Relaxed crystal structures

InGaN2 (Pna21), relaxed in r2SCAN+rVV10:
{"group": "Pna2_1", "cell": {"a": 5.786, "b": 6.725, "c": 5.433}, "sites": [["Ga", "4a", 0.077, 0.1257, 0], ["In", "4a", 0.4106, 0.1237, 0.498], ["N", "4a", 0.4004, 0.1412, 0.8964], ["N", "4a", 0.0648, 0.1087, 0.3578]]}

TlGa3O6 (Pna21), relaxed in r2SCAN+rVV10:
{"group": "Pna2_1", "cell": {"a": 5.193, "b": 8.85, "c": 9.753}, "sites": [["Tl", "4a", 0.666, 0.0606, 0.795], ["Ga", "4a", 0.2088, 0.145, 0.5767], ["Ga", "4a", 0.1379, 0.152, 0.0238], ["Ga", "4a", 0.8169, 0.1638, 0.3169], ["O", "4a", 0.9876, 0.3241, 0.4283], ["O", "4a", 0.5129, 0.483, 0.4464], ["O", "4a", 0.6833, 1.0128, 0.1964], ["O", "4a", 0.1431, 0.1657, 0.2114], ["O", "4a", 0.9004, 0.2019, 0.6686], ["O", "4a", 0.4578, 0.186, 0.9561]]}

PbGa4O8 (C2/m), relaxed in r2SCAN+rVV10:
{"group": "C2/m", "cell": {"a": 11.988, "b": 3.138, "c": 9.737, "beta": 122.99}, "sites": [["Pb", "2d", 0, 0.5, 0.5], ["Ga", "4i", 0.0371, 0, 0.2052], ["Ga", "4i", 0.7376, 0, 0.1283], ["O", "4i", 0.8552, 0, 0.041], ["O", "4i", 0.6016, 0, 0.177], ["O", "4i", 0.3238, 0, 0.2628], ["O", "4i", 0.0727, 0, 0.4148]]}

Tl3Ga5O12 (Pc), relaxed in r2SCAN+rVV10:
{"group": "Pc", "cell": {"a": 10.042, "b": 8.947, "c": 5.256, "beta": 89.73}, "sites": [["Tl", "2a", 0.805, 0.8007, 0.666], ["Tl", "2a", 0.5561, 0.8815, 0.2011], ["Tl", "2a", 0.2745, 0.6883, 0.3219], ["Ga", "2a", 0.0051, 0.8989, 0.1276], ["Ga", "2a", 0.2868, 0.9117, 0.8013], ["Ga", "2a", 0.0669, 0.6023, 0.7807], ["Ga", "2a", 0.5105, 0.5969, 0.818], ["Ga", "2a", 0.8029, 0.5778, 0.1681], ["O", "2a", 0.3874, 0.0692, 0.9778], ["O", "2a", 0.4069, 0.2547, 0.4735], ["O", "2a", 0.1677, 0.7663, 0.6554], ["O", "2a", 0.1861, 0.9111, 0.1267], ["O", "2a", 0.6309, 0.902, 0.806], ["O", "2a", 0.9295, 0.9549, 0.4275], ["O", "2a", 0.918, 0.4266, 0.0218], ["O", "2a", 0.9405, 0.2758, 0.4836], ["O", "2a", 0.7166, 0.74, 0.308], ["O", "2a", 0.6959, 0.5801, 0.8503], ["O", "2a", 0.1607, 0.5411, 0.0778], ["O", "2a", 0.4564, 0.5781, 0.4856]]}

TlGaO3 (C2/m), relaxed in r2SCAN+rVV10:
{"group": "C2/m", "cell": {"a": 13.371, "b": 3.284, "c": 6.099, "beta": 101.08}, "sites": [["Ga", "4i", 0.0901, 0, 0.7895], ["Tl", "4i", 0.3483, 0, 0.6933], ["O", "4i", 0.1616, 0, 0.0776], ["O", "4i", 0.5216, 0, 0.7526], ["O", "4i", 0.1689, 0, 0.5696]]}

Tl2Ga4O9 (P63/mcm), relaxed in r2SCAN+rVV10:
{"group": "P6_3/mcm", "cell": {"a": 5.715, "c": 12.082}, "sites": [["Tl", "4d", "1/3", "2/3", 0], ["Ga", "2b", 0, 0, 0], ["Ga", "6g", 0.3269, 0, 0.25], ["O", "2a", 0, 0, 0.25], ["O", "4c", "1/3", "2/3", 0.25], ["O", "12k", 0.3021, 0, 0.0877]]}

TlGaO3 (P63/mmc), relaxed in r2SCAN+rVV10:
{"group": "P6_3/mmc", "cell": {"a": 3.384, "c": 12.267}, "sites": [["Tl", "2a", 0, 0, 0], ["Ga", "2c", "1/3", "2/3", 0.25], ["O", "2b", 0, 0, 0.25], ["O", "4f", "1/3", "2/3", 0.0918]]}

Tl3Ga5O12 (Cm), relaxed in r2SCAN+rVV10:
{"group": "Cm", "cell": {"a": 5.833, "b": 10.085, "c": 8.788, "beta": 102.66}, "sites": [["Tl", "2a", 0, 0, 0.005], ["Tl", "4b", -0.0028, 0.3365, 0.0239], ["Ga", "2a", 0.787, 0, 0.3775], ["Ga", "4b", 0.2785, 0.1665, 0.3762], ["Ga", "4b", 0.2067, 0.3332, 0.6618], ["O", "2a", 0.7312, 0, 0.1517], ["O", "4b", 0.1965, 0.1687, 0.1512], ["O", "2a", 0.1238, 0, 0.3956], ["O", "4b", 0.1111, 0.3358, 0.3719], ["O", "2a", 0.7896, 0, 0.6024], ["O", "4b", 0.3883, 0.2022, 0.5985], ["O", "2a", 0.299, 0, 0.8946], ["O", "4b", 0.2813, 0.3308, 0.8782]]}

Hg7CdGa16O32 (P-43m), relaxed in r2SCAN+rVV10:
{"group": "P-43m", "cell": {"a": 8.657}, "sites": [["Cd", "1a", 0, 0, 0], ["Hg", "3c", 0, 0.5, 0.5], ["Hg", "4e", 0.2502, 0.2502, 0.2502], ["Ga", "4e", 0.6252, 0.6252, 0.6252], ["Ga", "12i", 0.1246, 0.1246, 0.6261], ["O", "4e", 0.3951, 0.3951, 0.3951], ["O", "12i", 0.895, 0.895, 0.3951], ["O", "4e", 0.8575, 0.8575, 0.8575], ["O", "12i", 0.3544, 0.3544, 0.8554]]}

Hg7CdGa16O32 (P-43m), relaxed in r2SCAN:
{"group": "P-43m", "cell": {"a": 8.683}, "sites": [["Cd", "1a", 0, 0, 0], ["Hg", "3c", 0, 0.5, 0.5], ["Hg", "4e", 0.2502, 0.2502, 0.2502], ["Ga", "4e", 0.6252, 0.6252, 0.6252], ["Ga", "12i", 0.1246, 0.1246, 0.6261], ["O", "4e", 0.3952, 0.3952, 0.3952], ["O", "12i", 0.895, 0.895, 0.3952], ["O", "4e", 0.8574, 0.8574, 0.8574], ["O", "12i", 0.3543, 0.3543, 0.8553]]}

Hg7CdInGa15O32 (R3m), relaxed in r2SCAN+rVV10:
{"group": "R3m", "cell": {"a": 12.23, "c": 15.197}, "sites": [["Cd", "3a", 0, 0, 0.0031], ["Hg", "9b", 0.1666, -0.1666, 0.3296], ["Hg", "3a", 0, 0, 0.2474], ["Hg", "9b", -0.1668, 0.1668, 0.9211], ["In", "3a", 0, 0, 0.6255], ["Ga", "9b", -0.0835, 0.0835, 0.4533], ["Ga", "9b", -0.1672, 0.1672, 0.2922], ["Ga", "9b", -0.2502, 0.2502, 0.1312], ["Ga", "18c", 0, 0.7502, 0.125], ["O", "3a", 0, 0, 0.3909], ["O", "9b", 0.0732, -0.0732, 0.5253], ["O", "9b", 0.1658, -0.1658, 0.7304], ["O", "9b", -0.0969, 0.0969, 0.2012], ["O", "18c", 0.3598, 0.9312, 0.5372], ["O", "3a", 0, 0, 0.8623], ["O", "9b", -0.2382, 0.2382, 0.3822], ["O", "9b", -0.1661, 0.1661, 0.5201], ["O", "9b", -0.0731, 0.0731, 0.7258], ["O", "18c", 0.973, 0.2383, 0.3801]]}

Hg4InGa7O16 (R-3m), relaxed in r2SCAN+rVV10:
{"group": "R-3m", "cell": {"a": 6.119, "c": 30.765}, "sites": [["In", "3a", 0, 0, 0], ["Ga", "3b", 0, 0, 0.5], ["Ga", "18h", -0.1665, 0.1665, 0.9143], ["Hg", "6c", 0, 0, 0.1878], ["Hg", "6c", 0, 0, 0.3166], ["O", "6c", 0, 0, 0.1165], ["O", "6c", 0, 0, 0.3865], ["O", "18h", 0.1471, -0.1471, 0.9503], ["O", "18h", 0.1391, -0.1391, 0.4562]]}

Hg4InGa7O16 (C2/m), relaxed in r2SCAN+rVV10:
{"group": "C2/m", "cell": {"a": 10.881, "b": 6.112, "c": 10.599, "beta": 109.13}, "sites": [["Hg", "4i", 0.0535, 0, 0.6825], ["Hg", "4i", 0.4425, 0, 0.8132], ["In", "2a", 0, 0, 0], ["Ga", "2d", 0, 0.5, 0.5], ["Ga", "4e", 0.25, 0.25, 0], ["Ga", "4f", 0.25, 0.25, 0.5], ["Ga", "4i", 0.2574, 0, 0.2528], ["O", "4i", 0.1434, 0, 0.9017], ["O", "4i", 0.1587, 0, 0.3847], ["O", "4i", 0.3477, 0, 0.1143], ["O", "4i", 0.3628, 0, 0.5948], ["O", "8j", 0.1319, 0.2892, 0.6127], ["O", "8j", 0.1488, 0.2179, 0.124]]}

Hg4InGa7O16 (Pmc21), relaxed in r2SCAN+rVV10:
{"group": "Pmc2_1", "cell": {"a": 5.955, "b": 12.646, "c": 8.95}, "sites": [["Hg", "2a", 0, 0.8114, 0.1753], ["Hg", "2b", 0.5, 0.8162, 0.1834], ["Hg", "4c", 0.2524, 0.6812, 0.8277], ["In", "2a", 0, 0.1425, 0.0454], ["Ga", "2b", 0.5, 0.1485, 0.0448], ["Ga", "4c", 0.2511, 0.365, 0.9557], ["Ga", "2a", 0, 0.5577, 0.1482], ["Ga", "2b", 0.5, 0.5591, 0.1472], ["Ga", "4c", 0.2543, 0.9425, 0.8605], ["O", "2a", 0, 0.4266, 0.0578], ["O", "2b", 0.5, 0.4296, 0.0546], ["O", "4c", 0.2709, 0.0794, 0.9306], ["O", "2a", 0, 0.0404, 0.2284], ["O", "2b", 0.5, 0.0602, 0.2183], ["O", "4c", 0.2507, 0.4558, 0.7838], ["O", "2a", 0, 0.7278, 0.3707], ["O", "2b", 0.5, 0.7319, 0.3785], ["O", "4c", 0.2607, 0.7517, 0.6237], ["O", "2a", 0, 0.1281, 0.4676], ["O", "2b", 0.5, 0.1298, 0.4721], ["O", "4c", 0.2488, 0.3655, 0.5424]]}
